Relaxed structures: P63/mmc Zr(10-11) on C2/c Cu6Sn5(110)

7 cells of Zr(10-11) on 2 of Cu6Sn5(110), with [4-51-3] along [001]; the film is strained by −1.6% and −2.0% in the plane and +2.0% along its normal. The learned potential PET-MAD placed the film on the substrate, for up to three pairs of terminations. DFT then relaxed up to 6 Å on each side of the interface, with the rest of the substrate held and the rest of the film rigid, and the same atoms of each slab alone.

The strained slab of P63/mmc Zr(10-11) alone (Zr70), relaxed in r2SCAN+rVV10:
70
Lattice="1.2248 9.7472 0 -13.1201 0 0 0 0 24" pbc="T T F"
Zr -10.23 0.373 6.891
Zr -4.432 1.768 6.895
Zr -11.756 3.161 6.895
Zr -5.959 4.551 6.891
Zr -0.158 5.943 6.894
Zr -7.482 7.339 6.897
Zr -1.687 8.73 6.892
Zr -7.164 0.244 7.273
Zr -1.367 1.636 7.274
Zr -8.69 3.026 7.276
Zr -2.891 4.42 7.274
Zr -10.214 5.814 7.273
Zr -4.416 7.204 7.276
Zr -11.738 8.596 7.275
Zr -12.059 1.18 9.278
Zr -6.261 2.571 9.28
Zr -0.464 3.964 9.282
Zr -7.785 5.358 9.28
Zr -1.988 6.749 9.279
Zr -9.31 8.141 9.281
Zr -3.512 9.534 9.281
Zr -8.952 1.069 9.677
Zr -3.153 2.462 9.68
Zr -10.476 3.854 9.679
Zr -4.678 5.246 9.677
Zr -12 6.639 9.678
Zr -6.202 8.032 9.68
Zr -0.405 9.424 9.678
Zr -6.646 0.529 11.819
Zr -0.849 1.922 11.819
Zr -8.171 3.314 11.819
Zr -2.373 4.707 11.819
Zr -9.695 6.099 11.819
Zr -3.897 7.492 11.819
Zr -11.22 8.884 11.819
Zr -3.532 0.432 12.188
Zr -10.854 1.824 12.188
Zr -5.056 3.217 12.188
Zr -12.378 4.609 12.188
Zr -6.58 6.002 12.188
Zr -0.782 7.394 12.188
Zr -8.105 8.787 12.188
Zr -8.526 1.306 14.298
Zr -2.728 2.699 14.298
Zr -10.05 4.091 14.298
Zr -4.252 5.484 14.298
Zr -11.574 6.876 14.298
Zr -5.777 8.268 14.298
Zr 0.021 9.661 14.298
Zr -5.412 1.199 14.764
Zr -12.734 2.592 14.764
Zr -6.936 3.984 14.764
Zr -1.138 5.377 14.764
Zr -8.461 6.769 14.764
Zr -2.663 8.162 14.764
Zr -9.985 9.554 14.764
Zr -2.976 0.744 16.729
Zr -10.299 2.136 16.729
Zr -4.501 3.529 16.729
Zr -11.823 4.921 16.729
Zr -6.025 6.314 16.729
Zr -0.227 7.706 16.729
Zr -7.55 9.098 16.729
Zr 0.073 0.598 17.069
Zr -7.249 1.99 17.069
Zr -1.451 3.383 17.069
Zr -8.773 4.775 17.069
Zr -2.975 6.168 17.069
Zr -10.297 7.56 17.069
Zr -4.5 8.953 17.069

The interface (Cu48Sn40Zr70), relaxed in r2SCAN+rVV10:
158
Lattice="1.2248 9.7472 0 -13.1201 0 0 0 0 36" pbc="T T F"
Cu -8.027 1.294 6.566
Cu -1.467 1.294 6.566
Sn -11.456 4.535 6.622
Sn -4.896 4.535 6.622
Sn -8.319 3.888 6.999
Sn -1.758 3.888 6.999
Sn -10.35 0.675 7.481
Sn -3.79 0.675 7.481
Cu -12.538 2.291 7.55
Cu -5.978 2.291 7.55
Cu -11.776 6.986 7.519
Cu -5.216 6.986 7.519
Sn -5.511 9.449 8.224
Sn 1.049 9.449 8.224
Sn -7.627 6.593 8.331
Sn -1.067 6.593 8.331
Cu -9.807 8.097 8.648
Cu -3.247 8.097 8.648
Cu -10.428 3.119 8.709
Cu -3.868 3.119 8.709
Cu -8.18 1.876 8.933
Cu -1.62 1.876 8.933
Sn -10.857 5.643 9.476
Sn -4.296 5.643 9.476
Cu -7.892 9.258 9.732
Cu -1.332 9.258 9.732
Cu -8.482 4.334 9.786
Cu -1.922 4.334 9.786
Sn -12.688 3.04 10.142
Sn -6.128 3.04 10.142
Cu -8.814 6.889 10.727
Cu -2.254 6.889 10.727
Cu -7.203 0.614 10.909
Cu -0.643 0.614 10.909
Cu -6.604 5.586 10.86
Cu -0.044 5.586 10.86
Sn -9.635 1.982 11.009
Sn -3.075 1.982 11.009
Sn -10.259 9.072 11.149
Sn -3.699 9.072 11.149
Cu -11.091 6.54 12.008
Cu -4.531 6.54 12.008
Sn -6.747 8.043 11.979
Sn -0.187 8.043 11.979
Cu -11.9 1.691 12.305
Cu -5.34 1.691 12.305
Sn -8.845 4.884 12.443
Sn -2.285 4.884 12.443
Sn -12.187 4.287 13.119
Sn -5.696 4.416 13.118
Cu -2.561 7.512 13.221
Cu -9.164 7.551 13.2
Sn -7.742 1.257 13.451
Sn -1.13 1.256 13.542
Cu -3.412 2.799 13.62
Cu -10 2.735 13.681
Sn -4.121 0.187 14.13
Sn -10.751 0.205 14.322
Cu -7.186 8.569 14.496
Cu -0.649 8.604 14.532
Sn -4.843 7.151 14.603
Cu -5.687 2.411 14.714
Cu -1.311 3.746 14.662
Sn -11.454 7.054 14.661
Cu -7.962 3.683 14.796
Cu -12.271 2.29 15.06
Sn -8.351 6.314 15.369
Sn -1.669 6.289 15.429
Cu -6.462 0.071 15.481
Cu -11.764 9.556 15.562
Cu -5.973 4.825 15.819
Cu -12.4 4.871 15.753
Sn -3.606 3.566 16.378
Cu -4.455 1.157 16.51
Sn -9.97 2.794 16.483
Cu -6.215 7.034 16.925
Sn -7.438 9.462 16.909
Cu -4.041 5.996 17.004
Cu 0.112 7.771 16.951
Sn -1.945 0.511 17.059
Sn -6.82 2.445 17.077
Cu -10.447 5.428 17.056
Sn -0.712 3.396 17.253
Sn -10.215 8.08 17.348
Sn -3.877 8.652 17.397
Cu -12.339 1.143 17.527
Cu -7.998 5.035 17.574
Cu -1.999 6.786 17.926
Zr -5.618 4.638 18.919
Zr -11.364 3.405 19.031
Zr 0.295 5.975 19.034
Zr -10.129 0.627 19.235
Zr -4.051 1.846 19.152
Zr -7.294 7.457 19.335
Zr -6.846 0.379 19.483
Zr -2.586 4.564 19.488
Zr -1.428 8.793 19.512
Zr -8.365 3.202 19.635
Zr -9.866 5.983 19.715
Zr -0.937 1.765 19.769
Zr -4.26 7.221 19.791
Zr -11.566 8.809 19.761
Zr -6.008 2.611 21.679
Zr -0.22 4.077 21.716
Zr -7.499 5.456 21.742
Zr -1.757 6.797 21.739
Zr -11.765 1.278 21.808
Zr -9.085 8.241 21.775
Zr -3.321 9.606 21.77
Zr -8.67 1.143 22.073
Zr -2.933 2.549 22.101
Zr -10.228 3.963 22.095
Zr -4.439 5.258 22.064
Zr -11.817 6.734 22.109
Zr -5.978 8.162 22.178
Zr -0.185 9.528 22.243
Zr -6.397 0.635 24.246
Zr -0.599 2.027 24.246
Zr -7.921 3.42 24.246
Zr -2.123 4.812 24.246
Zr -9.445 6.205 24.246
Zr -3.648 7.597 24.246
Zr -10.97 8.99 24.246
Zr -3.282 0.537 24.615
Zr -10.604 1.93 24.615
Zr -4.806 3.322 24.615
Zr -12.129 4.715 24.615
Zr -6.331 6.107 24.615
Zr -0.533 7.5 24.615
Zr -7.855 8.892 24.615
Zr -0.954 0.019 26.725
Zr -8.276 1.412 26.725
Zr -2.478 2.804 26.725
Zr -9.8 4.196 26.725
Zr -4.003 5.589 26.725
Zr -11.325 6.981 26.725
Zr -5.527 8.374 26.725
Zr -5.162 1.305 27.192
Zr -12.485 2.697 27.192
Zr -6.687 4.09 27.192
Zr -0.889 5.482 27.192
Zr -8.211 6.874 27.192
Zr -2.413 8.267 27.192
Zr -9.735 9.659 27.192
Zr -2.727 0.849 29.156
Zr -10.049 2.241 29.156
Zr -4.251 3.634 29.156
Zr -11.573 5.027 29.156
Zr -5.776 6.419 29.156
Zr 0.022 7.811 29.156
Zr -7.3 9.204 29.156
Zr -12.797 0.703 29.496
Zr -6.999 2.096 29.496
Zr -1.201 3.488 29.496
Zr -8.523 4.881 29.496
Zr -2.725 6.273 29.496
Zr -10.048 7.666 29.496
Zr -4.25 9.058 29.496

The interface (Cu48Sn40Zr70), relaxed in r2SCAN+rVV10:
158
Lattice="1.2248 9.7472 0 -13.1201 0 0 0 0 36" pbc="T T F"
Sn -12.772 0.147 6.508
Sn -6.212 0.147 6.508
Cu -8.423 1.496 6.719
Cu -1.863 1.496 6.719
Cu -7.968 6.567 6.653
Cu -1.408 6.567 6.653
Sn -8.22 8.961 7.248
Sn -1.66 8.961 7.248
Sn -10.339 6.023 7.279
Sn -3.779 6.023 7.279
Cu -6.405 2.56 7.65
Cu 0.156 2.56 7.65
Cu -5.893 7.618 7.575
Cu 0.667 7.618 7.575
Cu -10.747 1.409 7.717
Cu -4.187 1.409 7.717
Sn -6.81 5.062 8.261
Sn -0.25 5.062 8.261
Cu -11.069 3.784 8.696
Cu -4.509 3.784 8.696
Cu -10.469 8.658 8.723
Cu -3.909 8.658 8.723
Sn -8.726 2.57 9.018
Sn -2.166 2.57 9.018
Cu -9.173 5.075 9.749
Cu -2.613 5.075 9.749
Cu -11.406 6.381 9.667
Cu -4.846 6.381 9.667
Cu -9.783 0.122 9.872
Cu -3.223 0.122 9.872
Sn -12.157 1.404 9.902
Sn -5.597 1.404 9.902
Sn -6.299 8.568 10.067
Sn 0.261 8.568 10.067
Cu -7.074 6 10.849
Cu -0.514 6 10.849
Sn -9.301 7.501 10.885
Sn -2.741 7.501 10.885
Cu -7.914 1.222 11.198
Cu -1.354 1.222 11.198
Sn -11.414 4.382 11.354
Sn -4.854 4.382 11.354
Sn -8.187 3.86 11.99
Sn -1.627 3.86 11.99
Cu -11.692 7.053 12.128
Cu -5.132 7.053 12.128
Cu -12.51 2.217 12.441
Cu -5.944 2.202 12.431
Sn -10.275 0.718 12.485
Sn -3.695 0.698 12.49
Sn -0.871 6.822 13.33
Sn 1.041 9.44 13.326
Sn -7.443 6.746 13.398
Sn -5.561 9.421 13.358
Cu -3.828 3.168 13.508
Cu -9.78 8.119 13.457
Cu -3.255 8.15 13.477
Cu -10.416 3.224 13.612
Cu -8.213 1.845 13.778
Cu -1.696 1.838 13.862
Sn -4.258 5.677 14.137
Sn -10.828 5.792 14.343
Cu -8.447 4.327 14.604
Cu -1.902 4.362 14.587
Cu -7.948 9.32 14.733
Cu -1.346 9.27 14.775
Sn -6.007 2.845 15.016
Sn -12.665 3.019 14.976
Cu -2.283 7.026 15.491
Cu -6.515 5.461 15.575
Cu -0.064 5.806 15.569
Cu -8.835 7.074 15.586
Cu -0.487 0.552 15.838
Cu -7.152 0.613 15.987
Sn -9.46 1.99 16.152
Sn -2.666 1.896 16.445
Cu -4.517 6.434 16.578
Sn -3.649 8.909 16.609
Sn -6.677 7.925 16.738
Sn -10.174 9.17 16.779
Cu -10.779 6.6 17.018
Sn -2.267 5.047 17.108
Sn -0.292 8.106 17.052
Sn -8.579 4.929 17.168
Cu -5.219 1.588 17.312
Cu -11.973 1.981 17.284
Sn -12.215 4.571 17.52
Sn -5.359 4.163 17.681
Zr -0.839 0.77 18.866
Zr -8.343 2.361 19.037
Zr -8.523 7.687 19.102
Zr -5.61 9.328 19.079
Zr -2.623 3.166 19.25
Zr -4.041 6.567 19.253
Zr -11.531 7.873 19.465
Zr -2.472 9.394 19.464
Zr -10.996 0.781 19.587
Zr -10.162 5.053 19.563
Zr -0.983 6.208 19.622
Zr -5.466 2.227 19.949
Zr -7.013 5.096 19.866
Zr 0.383 3.341 19.979
Zr -8.724 0.273 21.605
Zr -6.096 7.308 21.707
Zr -2.983 1.641 21.803
Zr -10.317 3.003 21.838
Zr -4.536 4.512 21.792
Zr -0.269 8.531 21.789
Zr -11.911 5.823 21.895
Zr -5.696 0.093 22.1
Zr 0.083 1.388 22.079
Zr -7.285 2.997 22.187
Zr -1.501 4.384 22.168
Zr -8.776 5.83 22.225
Zr -2.948 7.172 22.15
Zr -10.198 8.521 22.154
Zr -10.724 1.03 24.279
Zr -4.926 2.423 24.279
Zr -12.248 3.815 24.279
Zr -6.45 5.208 24.279
Zr -0.652 6.6 24.279
Zr -7.975 7.992 24.279
Zr -2.177 9.385 24.279
Zr -7.609 0.932 24.648
Zr -1.811 2.325 24.648
Zr -9.133 3.717 24.648
Zr -3.336 5.11 24.648
Zr -10.658 6.502 24.648
Zr -4.86 7.895 24.648
Zr 0.938 9.287 24.648
Zr -5.281 0.414 26.758
Zr -12.603 1.807 26.758
Zr -6.805 3.199 26.758
Zr -1.007 4.592 26.758
Zr -8.33 5.984 26.758
Zr -2.532 7.377 26.758
Zr -9.854 8.769 26.758
Zr -2.167 0.307 27.225
Zr -9.489 1.7 27.225
Zr -3.692 3.092 27.225
Zr -11.014 4.485 27.225
Zr -5.216 5.877 27.225
Zr 0.582 7.27 27.225
Zr -6.74 8.662 27.225
Zr -7.054 1.244 29.189
Zr -1.256 2.637 29.189
Zr -8.578 4.029 29.189
Zr -2.78 5.422 29.189
Zr -10.103 6.814 29.189
Zr -4.305 8.207 29.189
Zr -11.627 9.599 29.189
Zr -4.004 1.099 29.529
Zr -11.326 2.491 29.529
Zr -5.528 3.884 29.529
Zr 0.27 5.276 29.529
Zr -7.053 6.668 29.529
Zr -1.255 8.061 29.529
Zr -8.577 9.453 29.529
